Relaxed structures from a DFT study of these cases:
- the reaction Li* + F* + HNMe2(g) → Li(NMe2)* + HF(g) at a top Li atom (originally bonded to 5 F) on LiF(100)
- the reaction Li(NMe2)* → Li vacancy + Li(NMe2)(g) at a top Li atom (originally bonded to 5 F) on LiF(100)
- the reaction Li* + F* → Li vacancy + LiF(g) at a top Li atom (originally bonded to 5 F) on LiF(100)
- the reaction Li* + F* + HNMe2(g) → Li vacancy + Li(NMe2)(g) + HF(g) at a top Li atom (originally bonded to 5 F) on LiF(100)
- the etch reaction LiF(s) + HNMe2(g) → Li(NMe2)(g) + HF(g) of bulk LiF (Fm-3m)
- the reaction Li* + F* + Ga(NMe2)3(g) → Li(NMe2)* + GaF(NMe2)2(g) at a top Li atom (originally bonded to 5 F) on LiF(100)
- the reaction Li* + F* + Ga(NMe2)3(g) → Li vacancy + Li(NMe2)(g) + GaF(NMe2)2(g) at a top Li atom (originally bonded to 5 F) on LiF(100)
- a top Li atom (originally bonded to 5 F) carrying 1 NMe2 (the surface has 1 F fewer) on LiF(100)

They can include metastable forms and reference structures, such as a clean host or a free molecule. Learned potentials proposed many of the starting structures, and made any amorphous part.

A slab (C2F74H6Li75N), relaxed in r2SCAN+rVV10 with the first 60 atoms held:
158
Lattice="11.5842 0 0 -5.4514 10.2214 0 0 0 27.5" pbc="T T F"
F 0 0 6
F 2.726 0.682 6
F 5.452 1.363 6
F 8.177 2.044 6
F -0.681 2.726 6
F 2.045 3.407 6
F 4.77 4.088 6
F 7.496 4.77 6
F -1.363 5.451 6
F 1.363 6.133 6
F 4.089 6.814 6
F 6.814 7.496 6
F -2.044 8.177 6
F 0.682 8.859 6
F 3.407 9.54 6
Li 7.155 0.34 6.057
Li 9.881 1.022 6.057
Li 1.022 1.703 6.057
Li 3.748 2.385 6.057
Li 6.473 3.066 6.057
Li 9.199 3.748 6.058
Li 0.341 4.429 6.057
Li 3.066 5.111 6.057
Li 5.792 5.792 6.057
Li -3.066 6.473 6.057
Li -0.341 7.155 6.058
Li 2.385 7.836 6.057
Li 5.111 8.518 6.057
Li -3.748 9.199 6.057
Li -1.022 9.881 6.058
Li 0 0 7.998
F 7.155 0.341 8.009
Li 2.725 0.681 7.998
F 9.881 1.022 8.008
Li 5.451 1.363 7.999
F 1.023 1.704 8.008
Li 8.177 2.044 7.998
F 3.748 2.385 8.009
Li -0.682 2.725 7.998
F 6.474 3.067 8.008
Li 2.044 3.407 7.998
F 9.2 3.748 8.008
Li 4.77 4.088 7.998
F 0.341 4.429 8.008
Li 7.495 4.77 7.998
F 3.067 5.111 8.009
Li -1.363 5.451 7.998
F 5.793 5.792 8.008
Li 1.363 6.133 7.998
F -3.066 6.474 8.008
Li 4.088 6.814 7.998
F -0.34 7.155 8.008
Li 6.814 7.495 7.998
F 2.385 7.837 8.009
Li -2.045 8.177 7.998
F 5.111 8.518 8.008
Li 0.681 8.858 7.998
F -3.747 9.199 8.008
Li 3.407 9.54 7.998
F -1.022 9.881 8.008
F -0.001 0.001 9.991
Li 7.156 0.341 9.999
F 2.73 0.687 9.995
Li 9.876 1.025 10.001
F 5.451 1.37 9.996
Li 1.018 1.707 9.997
F 8.169 2.049 10.001
Li 3.741 2.373 9.981
F -0.682 2.727 9.993
Li 6.486 3.059 9.988
F 2.052 3.41 9.997
Li 9.2 3.747 10
F 4.77 4.089 9.962
Li 0.341 4.43 9.999
F 7.489 4.767 9.997
Li 3.054 5.118 9.988
F -1.362 5.45 9.994
Li 5.799 5.804 9.981
F 1.371 6.128 10.001
Li -3.062 6.47 9.997
F 4.089 6.807 9.997
Li -0.335 7.152 10.001
F 6.811 7.49 9.994
Li 2.384 7.836 9.999
F -2.043 8.176 9.991
Li 5.106 8.52 9.997
F 0.683 8.858 9.993
Li -3.748 9.199 9.992
F 3.406 9.54 9.994
Li -1.017 9.878 9.997
Li 4.77 4.089 11.828
Li 11.581 0.003 11.989
F 7.158 0.346 11.978
Li 2.721 0.674 11.981
F 9.876 1.025 11.982
Li 5.467 1.372 12.008
F 1.024 1.703 11.969
Li 8.156 2.057 12.025
F 3.769 2.42 11.997
Li -0.684 2.725 11.993
F 6.429 3.093 12.019
Li 2.045 3.425 12.008
F 9.196 3.743 11.978
F 0.344 4.434 11.978
Li 7.496 4.753 12.008
F 3.111 5.084 12.018
Li -1.36 5.452 11.993
F 5.772 5.757 11.996
Li 1.385 6.119 12.026
F -3.068 6.474 11.97
Li 4.073 6.805 12.009
F -0.335 7.152 11.982
Li 6.819 7.504 11.981
F 2.383 7.832 11.978
Li -2.04 8.175 11.989
F 5.112 8.517 11.969
Li 0.682 8.856 11.993
F -3.748 9.199 11.966
Li 3.407 9.543 11.993
F -1.023 9.882 11.969
Li 7.151 0.342 13.936
Li 9.876 1.025 13.941
Li 1.013 1.704 13.926
Li 3.723 2.344 13.907
Li 9.196 3.751 13.936
Li 0.345 4.426 13.936
Li 5.82 5.834 13.906
Li -3.057 6.473 13.927
Li -0.336 7.152 13.942
Li 2.39 7.835 13.936
Li 5.106 8.526 13.926
Li -3.747 9.199 13.922
Li -1.017 9.874 13.926
F 11.582 0.001 13.982
F 2.719 0.67 13.961
F 5.446 1.349 13.955
F 8.172 2.047 14.022
F -0.685 2.725 13.985
F 2.034 3.394 13.958
F 7.505 4.782 13.957
F -1.36 5.451 13.986
F 1.368 6.13 14.021
F 4.095 6.829 13.957
F 6.822 7.507 13.96
F -2.042 8.176 13.982
F 0.683 8.856 13.985
F 3.406 9.543 13.986
Li 6.452 3.079 14.163
Li 3.088 5.097 14.172
N 4.761 4.092 15.205
H 3.662 2.265 15.702
H 5.843 5.929 15.7
C 4.199 3.111 16.141
C 5.357 5.053 16.139
H 4.974 2.651 16.783
H 3.472 3.57 16.837
H 6.133 4.591 16.78
H 4.609 5.473 16.838

A slab (C2F74H6Li75N), relaxed in r2SCAN+rVV10 with the first 60 atoms held:
158
Lattice="11.5842 0 0 -5.4514 10.2214 0 0 0 27.5" pbc="T T F"
F 0 0 6
F 2.726 0.682 6
F 5.452 1.363 6
F 8.177 2.044 6
F -0.681 2.726 6
F 2.045 3.407 6
F 4.77 4.088 6
F 7.496 4.77 6
F -1.363 5.451 6
F 1.363 6.133 6
F 4.089 6.814 6
F 6.814 7.496 6
F -2.044 8.177 6
F 0.682 8.859 6
F 3.407 9.54 6
Li 7.155 0.34 6.057
Li 9.881 1.022 6.057
Li 1.022 1.703 6.057
Li 3.748 2.385 6.057
Li 6.473 3.066 6.057
Li 9.199 3.748 6.058
Li 0.341 4.429 6.057
Li 3.066 5.111 6.057
Li 5.792 5.792 6.057
Li -3.066 6.473 6.057
Li -0.341 7.155 6.058
Li 2.385 7.836 6.057
Li 5.111 8.518 6.057
Li -3.748 9.199 6.057
Li -1.022 9.881 6.058
Li 0 0 7.998
F 7.155 0.341 8.009
Li 2.725 0.681 7.998
F 9.881 1.022 8.008
Li 5.451 1.363 7.999
F 1.023 1.704 8.008
Li 8.177 2.044 7.998
F 3.748 2.385 8.009
Li -0.682 2.725 7.998
F 6.474 3.067 8.008
Li 2.044 3.407 7.998
F 9.2 3.748 8.008
Li 4.77 4.088 7.998
F 0.341 4.429 8.008
Li 7.495 4.77 7.998
F 3.067 5.111 8.009
Li -1.363 5.451 7.998
F 5.793 5.792 8.008
Li 1.363 6.133 7.998
F -3.066 6.474 8.008
Li 4.088 6.814 7.998
F -0.34 7.155 8.008
Li 6.814 7.495 7.998
F 2.385 7.837 8.009
Li -2.045 8.177 7.998
F 5.111 8.518 8.008
Li 0.681 8.858 7.998
F -3.747 9.199 8.008
Li 3.407 9.54 7.998
F -1.022 9.881 8.008
Li 7.154 0.34 9.999
F 2.727 0.681 9.991
Li 9.876 1.024 9.997
F 5.453 1.363 9.992
Li 1.022 1.703 9.992
F 8.176 2.044 9.993
Li 3.753 2.382 9.997
F -0.682 2.726 9.991
Li 6.475 3.066 9.999
F 2.048 3.413 9.995
Li 9.195 3.751 10.002
F 4.77 4.096 9.997
Li 0.337 4.433 9.997
F 7.488 4.775 10.002
Li 3.06 5.099 9.982
F -1.363 5.453 9.994
Li 5.805 5.785 9.988
F 1.37 6.136 9.997
Li -3.066 6.473 9.999
F 4.089 6.814 9.962
Li -0.341 7.156 10
F 6.807 7.493 9.996
Li 2.373 7.843 9.988
F -2.044 8.176 9.993
Li 5.118 8.53 9.981
F 0.69 8.854 10.001
Li -3.744 9.196 9.997
F 3.408 9.532 9.998
Li -1.017 9.878 10.002
F 6.13 10.215 9.995
Li 4.088 6.815 11.828
Li 0.005 0.008 11.981
F 7.152 0.336 11.978
Li 2.73 0.679 11.989
F 9.882 1.021 11.969
Li 5.452 1.36 11.994
F 1.022 1.704 11.965
Li 8.177 2.047 11.993
F 3.747 2.386 11.97
Li -0.685 2.728 11.988
F 6.476 3.072 11.978
Li 2.04 3.399 11.98
F 9.194 3.751 11.981
Li 4.786 4.097 12.008
F 0.342 4.429 11.969
Li 7.474 4.783 12.025
F 3.087 5.146 11.997
Li -1.365 5.451 11.993
F 5.748 5.819 12.018
Li 1.364 6.15 12.009
F -3.069 6.469 11.978
F -0.337 7.16 11.978
Li 6.814 7.479 12.008
F 2.43 7.81 12.018
Li -2.041 8.178 11.994
F 5.09 8.483 11.996
Li 0.704 8.845 12.026
F -3.749 9.2 11.97
Li 3.392 9.531 12.009
F -1.017 9.877 11.981
Li 7.16 0.339 13.936
Li 9.876 1.03 13.926
Li 1.022 1.703 13.922
Li 3.753 2.378 13.926
Li 6.469 3.069 13.936
Li 9.194 3.751 13.941
Li 0.331 4.43 13.926
Li 3.041 5.068 13.905
Li -3.07 6.477 13.935
Li -0.336 7.151 13.936
Li 5.136 8.557 13.907
Li -3.739 9.198 13.927
Li -1.017 9.878 13.942
F 0.007 0.011 13.961
F 2.728 0.68 13.981
F 5.453 1.36 13.984
F 8.175 2.048 13.985
F -0.683 2.727 13.981
F 2.037 3.396 13.962
F 4.764 4.075 13.957
F 7.491 4.773 14.022
F -1.366 5.451 13.985
F 1.353 6.12 13.957
F 6.824 7.507 13.956
F -2.041 8.177 13.985
F 0.686 8.856 14.022
F 3.413 9.556 13.957
Li 5.77 5.806 14.164
Li 2.407 7.824 14.172
N 4.083 6.821 15.204
H 2.979 4.998 15.7
H 5.168 8.656 15.7
C 3.518 5.842 16.139
C 4.68 7.781 16.139
H 4.291 5.38 16.782
H 2.792 6.303 16.836
H 5.455 7.318 16.779
H 3.933 8.202 16.838

A slab (C2F74H6Li75N), relaxed in r2SCAN+rVV10 with the first 60 atoms held:
158
Lattice="11.5842 0 0 -5.4514 10.2214 0 0 0 27.5" pbc="T T F"
F 0 0 6
F 2.726 0.682 6
F 5.452 1.363 6
F 8.177 2.044 6
F -0.681 2.726 6
F 2.045 3.407 6
F 4.77 4.088 6
F 7.496 4.77 6
F -1.363 5.451 6
F 1.363 6.133 6
F 4.089 6.814 6
F 6.814 7.496 6
F -2.044 8.177 6
F 0.682 8.859 6
F 3.407 9.54 6
Li 7.155 0.34 6.057
Li 9.881 1.022 6.057
Li 1.022 1.703 6.057
Li 3.748 2.385 6.057
Li 6.473 3.066 6.057
Li 9.199 3.748 6.058
Li 0.341 4.429 6.057
Li 3.066 5.111 6.057
Li 5.792 5.792 6.057
Li -3.066 6.473 6.057
Li -0.341 7.155 6.058
Li 2.385 7.836 6.057
Li 5.111 8.518 6.057
Li -3.748 9.199 6.057
Li -1.022 9.881 6.058
Li 0 0 7.998
F 7.155 0.341 8.009
Li 2.725 0.681 7.998
F 9.881 1.022 8.008
Li 5.451 1.363 7.999
F 1.023 1.704 8.008
Li 8.177 2.044 7.998
F 3.748 2.385 8.009
Li -0.682 2.725 7.998
F 6.474 3.067 8.008
Li 2.044 3.407 7.998
F 9.2 3.748 8.008
Li 4.77 4.088 7.998
F 0.341 4.429 8.008
Li 7.495 4.77 7.998
F 3.067 5.111 8.009
Li -1.363 5.451 7.998
F 5.793 5.792 8.008
Li 1.363 6.133 7.998
F -3.066 6.474 8.008
Li 4.088 6.814 7.998
F -0.34 7.155 8.008
Li 6.814 7.495 7.998
F 2.385 7.837 8.009
Li -2.045 8.177 7.998
F 5.111 8.518 8.008
Li 0.681 8.858 7.998
F -3.747 9.199 8.008
Li 3.407 9.54 7.998
F -1.022 9.881 8.008
Li 7.16 0.338 10.001
F 2.722 0.675 9.995
Li 9.88 1.022 10
F 5.453 1.362 9.991
Li 1.017 1.706 9.997
F 8.178 2.044 9.993
Li 3.748 2.384 9.993
F -0.683 2.726 9.993
Li 6.479 3.064 9.997
F 2.044 3.408 9.991
Li 9.2 3.748 9.999
F 4.774 4.094 9.995
Li 0.336 4.432 10.001
F 7.495 4.778 9.997
Li 3.062 5.114 9.997
F -1.371 5.456 10.002
Li 5.785 5.78 9.98
F 1.363 6.134 9.993
Li -3.054 6.467 9.988
F 4.096 6.817 9.996
Li -0.34 7.154 10
F 6.815 7.496 9.961
Li 2.385 7.837 9.999
F -2.051 8.174 9.997
Li 5.099 8.525 9.988
F 0.683 8.857 9.994
Li -3.741 9.211 9.981
F 3.415 9.535 10.002
Li -1.018 9.878 9.998
F 6.134 10.214 9.997
Li 6.814 7.497 11.828
F 7.161 0.338 11.983
Li 2.729 0.687 11.982
F 9.878 1.018 11.978
Li 5.456 1.36 11.991
F 1.023 1.703 11.969
Li 8.178 2.042 11.993
F 3.748 2.385 11.967
Li -0.682 2.729 11.994
F 6.473 3.068 11.97
Li 2.041 3.409 11.988
F 9.202 3.754 11.978
Li 4.765 4.079 11.979
F 0.336 4.433 11.982
Li 7.512 4.779 12.007
F 3.069 5.11 11.97
Li -1.383 5.465 12.024
F 5.814 5.827 11.996
Li 1.361 6.132 11.994
F -3.111 6.501 12.019
Li 4.09 6.833 12.009
F -0.343 7.15 11.978
F 2.389 7.841 11.979
Li -2.044 8.161 12.008
F 5.155 8.492 12.017
Li 0.684 8.859 11.993
F -3.769 9.163 11.997
Li 3.43 9.527 12.025
F -1.023 9.881 11.968
Li 6.118 10.213 12.009
Li 7.16 0.338 13.941
Li 9.885 1.021 13.936
Li 1.018 1.71 13.926
Li 3.747 2.384 13.923
Li 6.478 3.059 13.926
Li 9.195 3.75 13.936
Li 0.337 4.431 13.941
Li 3.057 5.111 13.926
Li 5.766 5.746 13.902
Li -0.343 7.158 13.935
Li 2.39 7.834 13.936
Li -3.728 9.23 13.909
Li -1.015 9.879 13.927
F 0.005 0.017 13.956
F 2.733 0.692 13.961
F 5.453 1.361 13.981
F 8.178 2.043 13.986
F -0.683 2.729 13.985
F 2.042 3.408 13.983
F 4.763 4.076 13.962
F 7.489 4.759 13.957
F -1.367 5.454 14.022
F 1.361 6.133 13.985
F 4.082 6.802 13.958
F -2.032 8.188 13.956
F 0.685 8.859 13.985
F 3.412 9.538 14.023
Li -3.085 6.489 14.16
Li 5.134 8.509 14.172
N 6.815 7.513 15.203
H 5.707 5.691 15.698
H -3.677 9.344 15.7
C 6.249 6.534 16.137
C -4.17 8.471 16.139
H 7.022 6.07 16.779
H 5.525 6.996 16.835
H -3.398 8.004 16.78
H 6.667 8.895 16.835

A molecule (C2H6LiN), relaxed in r2SCAN+rVV10:
10
C2H6LiN
Li 0.81 1.49 1.686
N 0.219 0.4 0.456
C -0.305 0.793 -0.825
C 0.174 -1.035 0.552
H -0.292 1.883 -0.947
H -1.353 0.467 -0.983
H 0.268 0.37 -1.675
H 0.564 -1.386 1.515
H 0.768 -1.54 -0.236
H -0.853 -1.443 0.456
